Relaxed point defects in AlGa2P3 (P3m1)

Each is one defect in a periodic cell, named by the atoms that it adds and removes. Nearby atoms may have rearranged, and its site needn't be the most stable one. Unless it was free, the lattice is the bulk crystal's, which may come from another functional.

One interstitial H atom (Al8Ga16HP24, net moment 1 μB), relaxed in r2SCAN with the lattice free:
49
Lattice="3.863 6.6908 0 3.863 -6.6908 0 0 13.3817 -19.1185" pbc="T T T"
Al 5.778 10.11 -19.028
Al 3.908 13.349 -19.028
Al 7.649 13.349 -19.028
P 3.815 6.675 -16.659
P 1.916 10.039 -16.741
P 5.778 10.075 -16.659
P 3.879 13.366 -16.659
Al 3.843 8.926 -15.913
Al 1.916 12.265 -15.913
Al 3.851 15.617 -15.913
Al 5.778 12.269 -15.81
P 3.843 8.926 -13.534
P 1.916 12.265 -13.534
P 5.778 12.269 -13.47
P 3.851 15.617 -13.534
Ga 3.852 4.46 -12.725
Ga 1.916 7.815 -12.725
Ga 5.778 7.809 -12.742
Ga 3.842 11.151 -12.725
P 3.846 4.464 -10.369
P 1.916 7.807 -10.369
P 5.778 7.809 -10.37
P 3.848 11.155 -10.369
Ga 3.847 6.693 -9.579
Ga 7.71 6.693 -9.579
Ga 1.916 10.039 -9.615
Ga 5.778 10.039 -9.579
P 5.778 3.348 -7.277
P 3.847 0.003 -7.207
P 1.916 3.348 -7.207
P 3.847 6.693 -7.207
Ga 3.871 2.247 -6.454
Ga 5.778 5.55 -6.454
Ga 3.823 8.938 -6.454
Ga 1.916 5.578 -6.415
P 3.889 2.257 -4.094
P 5.779 5.53 -4.094
P 3.805 8.948 -4.094
P 1.916 5.578 -4.033
Ga 1.916 1.118 -3.593
Ga 3.857 -2.222 -3.227
Ga 5.779 1.107 -3.227
Ga 3.838 4.469 -3.227
H 1.916 1.118 -1.884
P 3.849 -2.227 -0.828
P 5.779 1.116 -0.828
P 3.845 4.464 -0.828
P 1.916 1.118 -0.298
Al 5.779 3.348 -0.011
